Relaxed structures: Imm2 Cu2SnTe3(010) on Pm-3m PrMg(100)

6 cells of Cu2SnTe3(010) on 10 of PrMg(100), with [100] along [012]; the film is strained by +0.5% and −3.5% in the plane and +1.8% along its normal. The learned potential PET-MAD placed the film on the substrate, for up to three pairs of terminations. DFT then relaxed up to 6 Å on each side of the interface, with the rest of the substrate held and the rest of the film rigid, and the same atoms of each slab alone.

The interface (24 Cu, 30 Mg, 30 Pr, 12 Sn and 36 Te atoms), relaxed in r2SCAN+rVV10:
132
Lattice="3.9095 7.8189 0 -15.6378 7.8189 0 0 0 38.4" pbc="T T F"
Mg -1.953 1.947 7.553
Mg -9.771 5.856 7.553
Mg -5.862 5.856 7.553
Mg -1.953 5.856 7.553
Mg 1.957 5.856 7.553
Mg -13.681 9.766 7.553
Mg -9.772 9.766 7.553
Mg -5.862 9.766 7.553
Mg -1.953 9.766 7.553
Mg -9.771 13.675 7.553
Pr -3.909 3.906 9.587
Pr 0 3.906 9.587
Pr -11.728 7.815 9.587
Pr -7.819 7.815 9.587
Pr -3.909 7.815 9.587
Pr 0 7.815 9.587
Pr -11.728 11.725 9.587
Pr -7.819 11.725 9.587
Pr -3.909 11.725 9.587
Pr -11.728 15.634 9.587
Mg -1.954 1.95 11.606
Mg -9.773 5.86 11.606
Mg -5.864 5.86 11.606
Mg -1.954 5.86 11.606
Mg 1.955 5.86 11.606
Mg -13.682 9.769 11.606
Mg -9.773 9.769 11.606
Mg -5.863 9.769 11.606
Mg -1.954 9.769 11.606
Mg -9.773 13.678 11.606
Pr -11.711 11.711 13.304
Pr 0.047 7.886 13.42
Pr -0.071 3.784 13.463
Pr -3.965 4.064 13.604
Pr -15.475 7.758 13.572
Pr -11.775 7.783 13.63
Pr -3.951 7.812 13.644
Pr -3.858 11.663 13.583
Pr -7.854 7.78 13.683
Pr -7.884 11.773 13.668
Mg 1.718 5.789 15.323
Mg -1.649 5.938 15.411
Mg -2.091 1.998 15.564
Mg -1.733 9.758 15.602
Mg -9.548 5.703 15.746
Mg -6.052 9.819 15.704
Mg -13.455 10.256 15.698
Mg -9.829 9.748 15.859
Mg -10.188 12.86 15.939
Mg -6.149 5.833 15.983
Pr -15.559 7.825 16.744
Pr -12.114 7.412 17.144
Pr -3.639 4.084 17.531
Pr -3.727 7.817 17.54
Te -13.015 12.886 17.899
Pr -7.985 7.911 18.212
Te -1.27 5.975 18.322
Te -5.714 9.906 18.531
Pr -8.152 11.803 18.542
Cu -10.509 13.519 18.489
Te -1.618 9.835 18.618
Pr 0.175 3.25 18.91
Cu -5.34 6.032 19.058
Pr 1.235 7.807 19.065
Pr -11.57 10.108 19.25
Pr -7.788 4.38 19.326
Te -14.213 8.16 19.536
Te -10.346 6.401 19.595
Cu -3.143 5.75 20.227
Cu -1.759 7.845 20.227
Te -10.633 12.492 20.843
Sn -5.233 4.462 21.273
Sn -8.442 10.54 21.326
Sn 1.355 4.927 21.422
Te -6.842 7.076 21.395
Sn -1.127 1.778 21.484
Sn -4.037 8.022 21.493
Cu -13.954 10.088 21.462
Cu -6.666 12.48 21.691
Te 0.127 8.037 21.933
Te -1.569 4.566 21.951
Te -4.455 10.884 22.052
Te -11.64 9.127 22.213
Sn -12.609 6.469 22.774
Te 0.214 1.076 23.886
Cu -7.907 7.433 23.881
Te -4.894 3.629 23.995
Te 2.373 4.958 24.036
Te -10.026 6.037 24.012
Te -8.197 9.938 24.04
Cu -13.191 10.232 23.974
Cu -6.089 11.319 24.029
Cu -11.134 14.223 24.032
Te -3.028 7.506 24.084
Cu -0.911 8.916 24.124
Cu -2.818 5.018 24.183
Te -1.299 4.143 25.946
Te -6.512 6.749 25.946
Te 0.656 8.053 25.946
Te -11.724 9.356 25.946
Te -4.557 10.659 25.946
Te -9.769 13.265 25.946
Cu -1.119 1.609 26.057
Cu -6.332 4.215 26.057
Cu 0.836 5.518 26.057
Cu -11.544 6.821 26.057
Cu -4.377 8.125 26.057
Cu -9.589 10.731 26.057
Te 0.035 1.039 28.271
Te -5.177 3.645 28.271
Sn -2.572 4.789 28.346
Te 1.99 4.948 28.271
Te -10.39 6.251 28.271
Sn -7.784 7.395 28.346
Te -3.223 7.554 28.271
Sn -0.617 8.698 28.346
Sn -12.997 10.002 28.346
Te -8.435 10.161 28.271
Sn -5.83 11.305 28.346
Sn -11.042 13.911 28.346
Cu -1.536 1.836 30.076
Cu -6.749 4.442 30.076
Cu 0.419 5.745 30.076
Cu -11.961 7.049 30.076
Cu -4.794 8.352 30.076
Cu -10.007 10.958 30.076
Te -1.479 4.251 30.801
Te -6.691 6.857 30.801
Te 0.476 8.161 30.801
Te -11.904 9.464 30.801
Te -4.736 10.767 30.801
Te -9.949 13.373 30.801

The strained slab of Imm2 Cu2SnTe3(010) alone (24 Cu, 12 Sn and 36 Te atoms), relaxed in r2SCAN+rVV10:
72
Lattice="3.9095 7.8189 0 -15.6378 7.8189 0 0 0 25.6" pbc="T T F"
Te 0.093 0.946 7.026
Te -5.119 3.553 7.026
Te 2.048 4.856 7.026
Te -10.332 6.159 7.026
Te -3.165 7.462 7.026
Te -8.377 10.068 7.026
Cu -3.232 5.053 7.767
Cu -8.445 7.659 7.767
Cu -1.277 8.962 7.767
Cu -13.657 10.265 7.767
Cu -6.49 11.568 7.767
Cu -11.703 14.175 7.767
Sn -1.029 1.503 9.469
Sn -6.242 4.109 9.469
Sn 0.926 5.413 9.469
Sn -11.454 6.716 9.469
Sn -4.287 8.019 9.469
Sn -9.499 10.625 9.469
Te -1.684 4.274 9.582
Te -6.896 6.88 9.582
Te 0.271 8.184 9.582
Te -12.109 9.487 9.582
Te -4.942 10.79 9.582
Te -10.154 13.396 9.582
Cu -2.836 4.846 11.793
Cu -8.048 7.453 11.793
Cu -0.881 8.756 11.793
Cu -13.261 10.059 11.793
Cu -6.094 11.362 11.793
Cu -11.306 13.969 11.793
Te 0.246 0.862 11.86
Te -4.967 3.469 11.86
Te 2.201 4.772 11.86
Te -10.179 6.075 11.86
Te -3.012 7.378 11.86
Te -8.225 9.985 11.86
Te -1.371 4.11 13.742
Te -6.583 6.716 13.742
Te 0.584 8.019 13.742
Te -11.796 9.322 13.742
Te -4.629 10.625 13.742
Te -9.841 13.232 13.742
Cu -1.191 1.575 13.853
Cu -6.404 4.182 13.853
Cu 0.764 5.485 13.853
Cu -11.616 6.788 13.853
Cu -4.449 8.091 13.853
Cu -9.662 10.697 13.853
Te -0.037 1.005 16.067
Te -5.249 3.611 16.067
Sn -2.644 4.756 16.142
Te 1.918 4.915 16.067
Te -10.462 6.218 16.067
Sn -7.856 7.362 16.142
Te -3.295 7.521 16.067
Sn -0.689 8.665 16.142
Sn -13.069 9.968 16.142
Te -8.507 10.127 16.067
Sn -5.902 11.271 16.142
Sn -11.114 13.878 16.142
Cu -1.608 1.803 17.872
Cu -6.821 4.409 17.872
Cu 0.347 5.712 17.872
Cu -12.033 7.015 17.872
Cu -4.866 8.318 17.872
Cu -10.079 10.925 17.872
Te -1.551 4.218 18.597
Te -6.763 6.824 18.597
Te 0.404 8.127 18.597
Te -11.976 9.43 18.597
Te -4.808 10.733 18.597
Te -10.021 13.34 18.597

The interface (24 Cu, 30 Mg, 30 Pr, 12 Sn and 36 Te atoms), relaxed in r2SCAN+rVV10:
132
Lattice="3.9095 7.8189 0 -15.6378 7.8189 0 0 0 36" pbc="T T F"
Pr -3.913 3.908 6.554
Pr -0.004 3.908 6.554
Pr -11.732 7.817 6.554
Pr -7.823 7.817 6.554
Pr -3.913 7.817 6.554
Pr -0.004 7.817 6.554
Pr 3.906 7.817 6.554
Pr -11.732 11.727 6.554
Pr -7.823 11.727 6.554
Pr -3.913 11.727 6.554
Mg -1.956 1.954 8.436
Mg -9.775 5.864 8.436
Mg -5.865 5.864 8.436
Mg -1.956 5.864 8.436
Mg 1.954 5.864 8.436
Mg -13.684 9.773 8.436
Mg -9.775 9.773 8.436
Mg -5.865 9.773 8.436
Mg -1.956 9.773 8.436
Mg -9.775 13.683 8.436
Pr -0.004 0.001 10.439
Pr -7.823 3.911 10.439
Pr -3.913 3.911 10.439
Pr -0.004 3.911 10.439
Pr -11.732 7.82 10.439
Pr -7.823 7.82 10.439
Pr -3.913 7.82 10.439
Pr -0.004 7.82 10.439
Pr -11.732 11.729 10.439
Pr -7.823 11.729 10.439
Mg -2.008 1.965 12.253
Mg 1.989 5.675 12.284
Mg -2.007 5.846 12.271
Mg -1.821 9.802 12.335
Mg -13.691 10.01 12.293
Mg -9.766 13.546 12.338
Mg -9.877 5.721 12.386
Mg -5.747 5.738 12.488
Mg -5.988 9.918 12.608
Mg -9.733 10.031 12.598
Pr -15.623 7.84 13.941
Pr -7.955 7.636 14.109
Pr -3.716 7.869 14.058
Pr -11.924 7.982 14.124
Pr -0.369 4.021 14.242
Pr 0.44 7.505 14.379
Pr -7.671 3.865 14.539
Pr -3.831 3.525 14.563
Pr -11.778 12.014 14.709
Pr -7.843 12.133 14.77
Te -14.092 9.967 15.856
Mg -6.035 9.498 15.97
Mg -9.598 9.692 16.009
Mg -5.619 6.305 16.231
Mg -2.066 5.924 16.328
Mg -1.486 1.803 16.643
Te 2.877 6.738 16.714
Mg -10.59 6.836 16.715
Mg -9.814 14.317 16.735
Te -3.669 8.257 17.141
Mg 0.645 5.12 17.2
Mg -0.558 8.851 17.206
Te -5.691 12.016 17.22
Te -5.629 3.783 17.261
Te -7.86 7.744 17.369
Cu -9.724 11.789 17.356
Cu -3.012 3.688 17.487
Mg -12.041 9.481 17.767
Cu -7.593 10.589 18.249
Cu -15.524 7.885 18.769
Cu -2.391 9.662 18.884
Cu -9.525 6.302 18.968
Sn -9.833 10.239 19.518
Te -10.485 13.177 19.481
Sn -1.915 1.332 19.922
Sn -0.062 5.224 20.002
Sn -11.877 6.689 19.995
Te -13.612 9.046 20.038
Te -2.726 4.133 20.13
Sn -5.399 7.253 20.082
Te -0.778 8.144 20.246
Te -6.347 10.042 20.538
Sn -3.65 11.089 20.48
Te -7.968 6.062 20.874
Te -9.621 9.684 22.42
Te -0.965 0.708 22.548
Te 1 4.547 22.514
Cu -3.938 4.576 22.462
Cu -2.025 8.446 22.545
Cu -14.415 9.817 22.519
Te -4.155 7.105 22.629
Te -7.537 13.524 22.617
Cu -9.393 7.193 22.741
Cu -7.44 10.97 22.67
Te -6.02 3.143 22.789
Cu 2.925 6.07 22.909
Te -2.518 3.858 24.499
Te -7.731 6.465 24.499
Te -0.564 7.768 24.499
Te -12.944 9.071 24.499
Te -5.776 10.374 24.499
Te -10.989 12.98 24.499
Cu -2.338 1.324 24.61
Cu -7.551 3.93 24.61
Cu -0.384 5.233 24.61
Cu -12.764 6.537 24.61
Cu -5.596 7.84 24.61
Cu -10.809 10.446 24.61
Te -1.184 0.754 26.824
Te -6.397 3.36 26.824
Te 0.771 4.663 26.824
Te -11.609 5.966 26.824
Te -4.442 7.27 26.824
Te -9.655 9.876 26.824
Sn -3.791 4.504 26.899
Sn -9.004 7.111 26.899
Sn -1.837 8.414 26.899
Sn -14.216 9.717 26.899
Sn -7.049 11.02 26.899
Sn -12.262 13.626 26.899
Cu -2.756 1.551 28.63
Cu -7.968 4.157 28.63
Cu -0.801 5.461 28.63
Cu -13.181 6.764 28.63
Cu -6.013 8.067 28.63
Cu -11.226 10.673 28.63
Te -2.698 3.966 29.355
Te -7.911 6.572 29.355
Te -0.743 7.876 29.355
Te -13.123 9.179 29.355
Te -5.956 10.482 29.355
Te -11.168 13.088 29.355
